Relaxed structures: Sr2ScRuO6

In Sr2ScRuO6, every Sr atom was replaced by Ca or Ba. Each began in the structure of Sr2ScRuO6, and the atoms and the lattice relaxed within its symmetry.

Sr2ScRuO6 (C2/m), spin-polarized, relaxed in HSE06 (VASP):
{"group": "C2/m", "cell": {"a": 9.734, "b": 5.621, "c": 5.659, "beta": 125.39}, "sites": [["O", "4i", 0.2408, 0.5, 0.7946], ["O", "8j", 0.0283, 0.2581, 0.288], ["Ru", "2d", 0, 0.5, 0.5], ["Sc", "2a", 0, 0, 0], ["Sr", "4i", 0.2493, 0, 0.7458]]}

Sr2ScRuO6 (C2/m), spin-polarized, relaxed in PBEsol (Quantum ESPRESSO):
{"group": "C2/m", "cell": {"a": 9.689, "b": 5.594, "c": 5.646, "beta": 125.41}, "sites": [["O", "4i", 0.2419, 0.5, 0.8016], ["O", "8j", 0.0317, 0.2566, 0.2902], ["Ru", "2d", 0, 0.5, 0.5], ["Sc", "2a", 0, 0, 0], ["Sr", "4i", 0.2491, 0, 0.7445]]}

Sr2ScRuO6 (C2/m), spin-polarized, relaxed in r2SCAN (VASP):
{"group": "C2/m", "cell": {"a": 9.765, "b": 5.637, "c": 5.684, "beta": 125.42}, "sites": [["O", "4i", 0.2415, 0.5, 0.7975], ["O", "8j", 0.0296, 0.2573, 0.2885], ["Ru", "2d", 0, 0.5, 0.5], ["Sc", "2a", 0, 0, 0], ["Sr", "4i", 0.2492, 0, 0.7456]]}

Ca2ScRuO6 (C2/m), spin-polarized, unstable to distortion according to a learned potential, relaxed in PBEsol (Quantum ESPRESSO):
{"group": "C2/m", "cell": {"a": 9.439, "b": 5.517, "c": 5.52, "beta": 124.96}, "sites": [["Ca", "4i", 0.2481, 0, 0.7284], ["O", "4i", 0.2399, 0.5, 0.8415], ["O", "8j", 0.0566, 0.2555, 0.3154], ["Ru", "2d", 0, 0.5, 0.5], ["Sc", "2a", 0, 0, 0]]}

Ca2ScRuO6 (C2/m), spin-polarized, unstable to distortion according to a learned potential, relaxed in r2SCAN (VASP):
{"group": "C2/m", "cell": {"a": 9.513, "b": 5.547, "c": 5.56, "beta": 125.0}, "sites": [["Ca", "4i", 0.2481, 0, 0.7302], ["O", "4i", 0.2397, 0.5, 0.8386], ["O", "8j", 0.0551, 0.2561, 0.3145], ["Ru", "2d", 0, 0.5, 0.5], ["Sc", "2a", 0, 0, 0]]}

Ba2ScRuO6 (Fm-3m), spin-polarized, not the ground state, relaxed in HSE06 (VASP):
{"group": "Fm-3m", "cell": {"a": 8.118}, "sites": [["Ba", "8c", 0.25, 0.25, 0.25], ["O", "24e", 0, 0, 0.2596], ["Ru", "4b", 0, 0, 0.5], ["Sc", "4a", 0, 0, 0]]}

Ca2ScRuO6 (C2/m), held on the lattice of Sr2ScRuO6, spin-polarized, relaxed in HSE06 (VASP):
{"group": "C2/m", "cell": {"a": 9.734, "b": 5.621, "c": 5.659, "beta": 125.39}, "sites": [["Ca", "4i", 0.2487, 0, 0.7297], ["O", "4i", 0.238, 0.5, 0.8319], ["O", "8j", 0.0521, 0.2579, 0.3135], ["Ru", "2d", 0, 0.5, 0.5], ["Sc", "2a", 0, 0, 0]]}

Ca2ScRuO6 (C2/m), held on the lattice of Sr2ScRuO6, spin-polarized, relaxed in PBEsol (Quantum ESPRESSO):
{"group": "C2/m", "cell": {"a": 9.689, "b": 5.594, "c": 5.646, "beta": 125.41}, "sites": [["Ca", "4i", 0.2486, 0, 0.7278], ["O", "4i", 0.2392, 0.5, 0.8372], ["O", "8j", 0.0547, 0.2565, 0.3148], ["Ru", "2d", 0, 0.5, 0.5], ["Sc", "2a", 0, 0, 0]]}

Ca2ScRuO6 (C2/m), held on the lattice of Sr2ScRuO6, spin-polarized, relaxed in r2SCAN (VASP):
{"group": "C2/m", "cell": {"a": 9.765, "b": 5.637, "c": 5.684, "beta": 125.42}, "sites": [["Ca", "4i", 0.2486, 0, 0.7296], ["O", "4i", 0.239, 0.5, 0.8346], ["O", "8j", 0.0533, 0.2571, 0.3139], ["Ru", "2d", 0, 0.5, 0.5], ["Sc", "2a", 0, 0, 0]]}
